Relaxed structures: Pbam Ru5Si3(010) on P-4m2 Si3Ge(112) [diamond structure (110)]

2 cells of Ru5Si3(010) on 1 of Si3Ge(112), with [100] along [1-10]; the film is strained by +4.6% and −3.5% in the plane and +0.0% along its normal. The learned potential PET-MAD placed the film on the substrate, for up to three pairs of terminations. DFT then relaxed up to 6 Å on each side of the interface, with the rest of the substrate held and the rest of the film rigid, and the same atoms of each slab alone.

The interface (12 Ge, 4 H, 30 Ru and 54 Si atoms), relaxed in r2SCAN+rVV10:
100
Lattice="5.4703 0 0 0 7.7543 0 0 0 51.2" pbc="T T F"
H 3.58 1.839 6.929
H 0.528 3.796 6.915
H 3.625 5.804 6.899
H 0.485 7.722 6.942
Si 1.407 3.798 8.123
Ge 2.717 5.775 8.139
Si 2.723 1.865 8.156
Si 1.353 7.719 8.158
Si 4.115 1.853 10.043
Ge 0.006 3.818 10.051
Si 4.096 5.774 10.078
Si 5.467 7.686 10.07
Ge 2.735 1.874 11.994
Si 1.366 3.836 12.018
Si 2.737 5.747 11.999
Si 1.374 7.663 11.975
Si 0 3.805 13.931
Si 4.103 5.724 13.912
Ge 0 7.682 13.931
Si 4.103 1.885 13.95
Si 2.735 1.875 15.87
Si 1.368 3.794 15.85
Ge 2.735 5.752 15.87
Si 1.368 7.71 15.889
Si 4.103 1.865 17.789
Ge 0 3.823 17.808
Si 4.103 5.781 17.828
Si 0 7.7 17.808
Ge 2.735 1.893 19.747
Si 2.735 5.77 19.747
Si 1.368 7.69 19.728
Si 1.368 3.851 19.766
Si 4.103 1.922 21.705
Si 0 3.841 21.685
Si 4.103 5.76 21.666
Ge 0 7.718 21.685
Si 2.735 1.911 23.624
Si 1.368 3.831 23.605
Ge 2.735 5.789 23.624
Si 1.368 7.746 23.643
Si 5.454 7.752 25.546
Si 4.068 1.895 25.568
Ge 0.002 3.818 25.564
Si 4.156 5.798 25.555
Si 2.738 5.788 27.398
Si 1.426 7.708 27.39
Si 1.402 3.885 27.494
Ge 2.776 1.92 27.598
Ge 0.246 7.041 29.33
Si 0.229 4.53 29.424
Si 3.559 5.781 29.607
Si 3.887 1.902 29.772
Ru 4.016 3.863 30.849
Ru 4.008 7.703 30.863
Si 1.697 0.05 31.309
Si 1.698 3.76 31.303
Ru 0.395 5.774 31.681
Ru 0.246 1.907 31.902
Ru 3.037 5.779 32.412
Ru 2.988 1.908 32.454
Si 4.311 3.845 33.24
Si 4.305 7.722 33.248
Ru 1.199 3.905 33.608
Ru 1.197 7.661 33.608
Si 2.016 1.905 34.58
Ru 4.931 1.906 34.6
Si 2.258 5.784 34.644
Ru 4.84 5.783 34.587
Ru 3.085 0.007 35.615
Ru 3.085 3.804 35.615
Si 5.451 3.848 36.071
Si 5.45 7.717 36.071
Ru 1.316 1.905 36.802
Ru 1.316 5.782 36.802
Ru 4.05 1.906 37.261
Ru 4.05 5.783 37.261
Si 2.781 3.842 38.058
Si 2.781 7.719 38.058
Ru 0.354 3.843 38.443
Ru 0.354 7.72 38.443
Ru 2.154 1.902 39.456
Si 4.903 1.903 39.453
Ru 2.154 5.78 39.456
Si 4.903 5.781 39.453
Ru 3.968 3.842 40.479
Ru 3.968 7.719 40.479
Si 1.566 3.842 40.942
Si 1.566 7.719 40.942
Ru 0.26 1.903 41.659
Ru 0.26 5.78 41.659
Ru 2.974 1.904 42.076
Ru 2.974 5.781 42.076
Si 4.335 3.841 42.887
Si 4.335 7.718 42.887
Ru 1.262 3.84 43.4
Ru 1.262 7.718 43.4
Ru 4.754 1.9 44.192
Ru 4.754 5.777 44.192
Si 2.23 1.9 44.311
Si 2.23 5.777 44.311

The strained slab of Pbam Ru5Si3(010) alone (30 Ru and 18 Si atoms), relaxed in r2SCAN+rVV10:
48
Lattice="5.4703 0 0 0 7.7543 0 0 0 26.88" pbc="T T F"
Ru 4.5 3.846 6.822
Ru 4.502 7.723 6.824
Si 1.856 3.846 6.999
Si 1.856 7.723 6.999
Ru 0.332 1.909 7.691
Ru 0.333 5.784 7.692
Ru 2.963 1.907 8.079
Ru 2.963 5.785 8.079
Si 4.138 3.846 9.109
Si 4.137 7.723 9.11
Ru 1.22 3.846 9.332
Ru 1.219 7.723 9.331
Si 2.201 1.907 10.335
Ru 4.899 1.907 10.272
Si 2.2 5.785 10.335
Ru 4.899 5.784 10.273
Ru 3.085 3.846 11.38
Ru 3.085 7.723 11.38
Si 5.465 3.845 11.819
Si 5.465 7.723 11.819
Ru 1.33 1.907 12.547
Ru 1.33 5.784 12.547
Ru 4.064 1.908 13.007
Ru 4.064 5.785 13.007
Si 2.796 3.844 13.803
Si 2.796 7.721 13.803
Ru 0.368 3.845 14.188
Ru 0.368 7.722 14.188
Ru 2.168 1.904 15.202
Si 4.917 1.905 15.198
Ru 2.168 5.781 15.202
Si 4.917 5.782 15.198
Ru 3.982 3.844 16.225
Ru 3.982 7.721 16.225
Si 1.58 3.844 16.687
Si 1.58 7.721 16.687
Ru 0.274 1.905 17.404
Ru 0.274 5.782 17.404
Ru 2.988 1.905 17.822
Ru 2.988 5.783 17.822
Si 4.349 3.843 18.633
Si 4.349 7.72 18.633
Ru 1.276 3.842 19.145
Ru 1.276 7.719 19.145
Ru 4.768 1.902 19.937
Ru 4.768 5.779 19.937
Si 2.244 1.902 20.056
Si 2.244 5.779 20.056

The interface (12 Ge, 4 H, 30 Ru and 54 Si atoms), relaxed in r2SCAN+rVV10:
100
Lattice="5.4703 0 0 0 7.7543 0 0 0 51.2" pbc="T T F"
H 3.58 1.839 6.917
H 0.528 3.796 6.902
H 3.625 5.804 6.886
H 0.485 7.722 6.929
Si 2.723 1.865 8.143
Si 1.407 3.798 8.11
Ge 2.717 5.775 8.126
Si 1.353 7.719 8.145
Si 4.115 1.853 10.03
Ge 0.006 3.818 10.038
Si 4.096 5.774 10.065
Si 5.467 7.686 10.057
Ge 2.735 1.874 11.981
Si 1.366 3.836 12.005
Si 2.737 5.747 11.986
Si 1.374 7.663 11.962
Si 4.103 1.885 13.938
Si 0 3.805 13.918
Si 4.103 5.724 13.899
Ge 0 7.682 13.918
Si 1.368 3.794 15.838
Si 2.735 1.875 15.857
Ge 2.735 5.752 15.857
Si 1.368 7.71 15.876
Si 4.103 1.865 17.776
Ge 0 3.823 17.795
Si 4.103 5.781 17.815
Si 0 7.7 17.795
Ge 2.735 1.893 19.734
Si 2.735 5.77 19.734
Si 1.368 7.69 19.715
Si 1.368 3.851 19.753
Si 4.103 1.922 21.692
Si 0 3.841 21.672
Si 4.103 5.76 21.653
Ge 0 7.718 21.672
Si 2.735 1.911 23.611
Si 1.368 3.831 23.592
Ge 2.735 5.789 23.611
Si 1.368 7.746 23.63
Ge 5.451 3.83 25.505
Si 5.437 7.735 25.497
Si 4.061 1.891 25.588
Si 4.12 5.797 25.591
Si 1.382 7.687 27.337
Si 1.364 3.888 27.416
Si 2.764 5.786 27.529
Ge 2.702 1.908 27.61
Si 0.22 4.506 29.319
Ge 0.252 7.01 29.266
Si 3.569 1.903 29.87
Si 3.524 5.79 29.863
Si 1.66 3.874 31.038
Ru 4.225 0.005 31.11
Ru 4.219 3.821 31.079
Si 1.673 7.706 31.057
Ru 2.445 1.914 32.039
Ru 2.543 5.788 32.136
Si 4.824 1.919 32.625
Si 4.861 5.782 32.599
Ru 0.706 3.859 33.221
Ru 0.701 7.715 33.223
Ru 3.437 0.003 33.786
Ru 3.441 3.82 33.784
Si 2.115 1.911 34.511
Si 2.13 5.79 34.538
Ru 5.238 1.91 34.962
Ru 5.23 5.788 34.962
Si 4.319 3.848 35.969
Ru 1.57 3.854 35.963
Ru 1.567 7.725 35.968
Si 4.318 7.726 35.971
Ru 3.378 1.909 36.984
Ru 3.378 5.786 36.984
Si 0.952 1.914 37.368
Si 0.952 5.791 37.368
Ru 5.155 3.848 38.166
Ru 5.155 7.725 38.166
Ru 2.421 3.846 38.625
Ru 2.421 7.724 38.625
Si 3.689 1.911 39.422
Si 3.689 5.788 39.422
Ru 0.646 1.909 39.785
Ru 0.646 5.786 39.785
Si 1.574 3.849 40.822
Si 1.574 7.727 40.822
Ru 4.321 3.85 40.864
Ru 4.321 7.727 40.864
Ru 2.53 1.911 41.843
Ru 2.53 5.788 41.843
Si 5.061 1.911 42.068
Si 5.061 5.788 42.068
Ru 0.821 3.851 43.058
Ru 0.821 7.728 43.058
Ru 3.514 3.849 43.505
Ru 3.514 7.726 43.505
Si 1.869 1.911 44.159
Si 1.869 5.789 44.159
Ru 4.79 1.908 44.355
Ru 4.79 5.785 44.355

The strained slab of Pbam Ru5Si3(010) alone (30 Ru and 18 Si atoms), relaxed in r2SCAN+rVV10:
48
Lattice="5.4703 0 0 0 7.7543 0 0 0 26.88" pbc="T T F"
Si 1.465 3.848 6.774
Si 1.468 7.723 6.774
Ru 4.364 3.847 6.911
Ru 4.365 7.725 6.911
Ru 2.416 1.909 7.71
Ru 2.418 5.785 7.711
Si 4.753 1.909 8.277
Si 4.755 5.786 8.276
Ru 0.675 3.847 8.999
Ru 0.676 7.724 8.999
Ru 3.405 3.847 9.474
Ru 3.405 7.725 9.473
Si 2.075 1.909 10.158
Si 2.075 5.786 10.158
Ru 5.188 1.907 10.629
Ru 5.187 5.785 10.63
Ru 1.536 3.848 11.678
Si 4.265 3.846 11.675
Ru 1.537 7.725 11.677
Si 4.262 7.723 11.675
Ru 3.349 1.907 12.688
Ru 3.349 5.784 12.688
Si 0.923 1.912 13.073
Si 0.923 5.789 13.073
Ru 5.126 3.845 13.87
Ru 5.126 7.723 13.87
Ru 2.392 3.844 14.329
Ru 2.392 7.721 14.329
Si 3.66 1.908 15.126
Si 3.66 5.785 15.126
Ru 0.617 1.907 15.489
Ru 0.617 5.784 15.489
Si 1.545 3.847 16.526
Si 1.545 7.724 16.526
Ru 4.292 3.847 16.569
Ru 4.292 7.724 16.569
Ru 2.5 1.908 17.547
Ru 2.5 5.785 17.547
Si 5.031 1.909 17.773
Si 5.031 5.786 17.773
Ru 0.792 3.848 18.763
Ru 0.792 7.725 18.763
Ru 3.485 3.846 19.209
Ru 3.485 7.723 19.209
Si 1.84 1.909 19.864
Si 1.84 5.786 19.864
Ru 4.761 1.905 20.059
Ru 4.761 5.782 20.059

The interface (12 Ge, 4 H, 30 Ru and 54 Si atoms), relaxed in r2SCAN+rVV10:
100
Lattice="5.4703 0 0 0 7.7543 0 0 0 51.2" pbc="T T F"
H 3.58 1.839 6.903
H 0.528 3.796 6.888
H 3.625 5.804 6.872
H 0.485 7.722 6.915
Si 2.723 1.865 8.129
Si 1.407 3.798 8.096
Ge 2.717 5.775 8.113
Si 1.353 7.719 8.132
Si 4.115 1.853 10.016
Ge 0.006 3.818 10.025
Si 5.467 7.686 10.044
Si 4.096 5.774 10.052
Si 1.374 7.663 11.948
Ge 2.735 1.874 11.968
Si 1.366 3.836 11.991
Si 2.737 5.747 11.973
Si 4.103 1.885 13.924
Si 0 3.805 13.905
Si 4.103 5.724 13.886
Ge 0 7.682 13.905
Si 2.735 1.875 15.843
Si 1.368 3.794 15.824
Ge 2.735 5.752 15.843
Si 1.368 7.71 15.863
Si 4.103 1.865 17.763
Ge 0 3.823 17.782
Si 4.103 5.781 17.801
Si 0 7.7 17.782
Ge 2.735 1.893 19.72
Si 1.368 3.851 19.74
Si 2.735 5.77 19.72
Si 1.368 7.69 19.701
Si 4.103 5.76 21.64
Si 4.103 1.922 21.678
Si 0 3.841 21.659
Ge 0 7.718 21.659
Si 2.735 1.911 23.598
Si 1.368 3.831 23.578
Ge 2.735 5.789 23.598
Si 1.368 7.746 23.617
Si 4.13 1.891 25.528
Ge 5.457 3.866 25.497
Si 5.441 7.7 25.486
Si 4.057 5.797 25.626
Si 1.375 7.696 27.33
Si 1.361 3.853 27.414
Ge 2.758 1.899 27.492
Si 2.721 5.78 27.635
Ge 0.272 0.612 29.279
Si 0.246 3.216 29.332
Si 3.601 1.886 29.814
Si 3.572 5.785 29.902
Si 1.761 0.033 30.992
Si 1.761 3.766 30.964
Ru 4.157 3.814 31.076
Ru 4.142 7.731 31.123
Si 5.391 5.776 31.989
Ru 2.334 5.769 32.066
Si 5.276 1.903 32.194
Ru 2.483 1.911 32.306
Ru 0.637 3.842 33.183
Ru 0.646 7.717 33.189
Si 3.03 3.878 33.639
Si 3.039 7.683 33.627
Ru 4.357 5.78 34.256
Ru 4.361 1.901 34.39
Ru 1.619 1.903 34.866
Ru 1.612 5.779 34.856
Si 0.329 3.838 35.628
Si 0.331 7.722 35.636
Ru 3.42 3.851 36.013
Ru 3.418 7.708 36.009
Si 2.495 1.902 37.04
Ru 5.228 1.904 37.043
Si 2.495 5.779 37.04
Ru 5.228 5.782 37.043
Ru 1.561 3.831 38.075
Ru 1.561 7.709 38.075
Si 4.604 3.837 38.459
Si 4.604 7.714 38.459
Ru 3.337 1.893 39.257
Ru 3.337 5.77 39.257
Ru 0.582 1.895 39.719
Ru 0.582 5.772 39.719
Si 1.947 3.833 40.431
Si 1.947 7.71 40.431
Ru 4.33 3.83 40.976
Ru 4.33 7.708 40.976
Ru 2.385 1.895 41.874
Ru 2.385 5.772 41.874
Si 5.252 1.892 41.952
Si 5.252 5.769 41.952
Ru 0.737 3.833 43.267
Si 3.232 3.836 43.294
Ru 0.737 7.71 43.267
Si 3.232 7.713 43.294
Ru 4.29 1.897 44.098
Ru 4.29 5.774 44.098
Ru 1.673 1.891 44.349
Ru 1.673 5.768 44.349

The strained slab of Pbam Ru5Si3(010) alone (30 Ru and 18 Si atoms), relaxed in r2SCAN+rVV10:
48
Lattice="5.4703 0 0 0 7.7543 0 0 0 26.88" pbc="T T F"
Si 1.635 3.834 6.76
Si 1.635 7.711 6.76
Ru 4.216 3.834 6.88
Ru 4.216 7.711 6.88
Si 5.161 1.895 7.838
Si 5.161 5.772 7.838
Ru 2.469 1.895 7.969
Ru 2.469 5.773 7.969
Ru 0.654 3.834 8.958
Ru 0.654 7.711 8.958
Si 3.113 3.834 9.326
Si 3.113 7.711 9.326
Ru 4.374 1.895 10.111
Ru 4.374 5.772 10.111
Ru 1.618 1.895 10.575
Ru 1.618 5.772 10.575
Si 0.343 3.834 11.396
Si 0.343 7.711 11.396
Ru 3.405 3.833 11.742
Ru 3.405 7.711 11.742
Si 2.49 1.894 12.778
Ru 5.223 1.897 12.781
Si 2.49 5.771 12.778
Ru 5.223 5.774 12.781
Ru 1.555 3.824 13.812
Ru 1.555 7.701 13.812
Si 4.599 3.829 14.197
Si 4.599 7.706 14.197
Ru 3.332 1.885 14.994
Ru 3.332 5.762 14.994
Ru 0.576 1.887 15.456
Ru 0.576 5.764 15.456
Si 1.941 3.825 16.169
Si 1.941 7.702 16.169
Ru 4.325 3.823 16.713
Ru 4.325 7.7 16.713
Ru 2.379 1.888 17.612
Ru 2.379 5.765 17.612
Si 5.247 1.885 17.689
Si 5.247 5.762 17.689
Ru 0.731 3.825 19.005
Si 3.227 3.828 19.032
Ru 0.731 7.702 19.005
Si 3.227 7.705 19.032
Ru 4.285 1.889 19.836
Ru 4.285 5.766 19.836
Ru 1.668 1.884 20.087
Ru 1.668 5.761 20.087
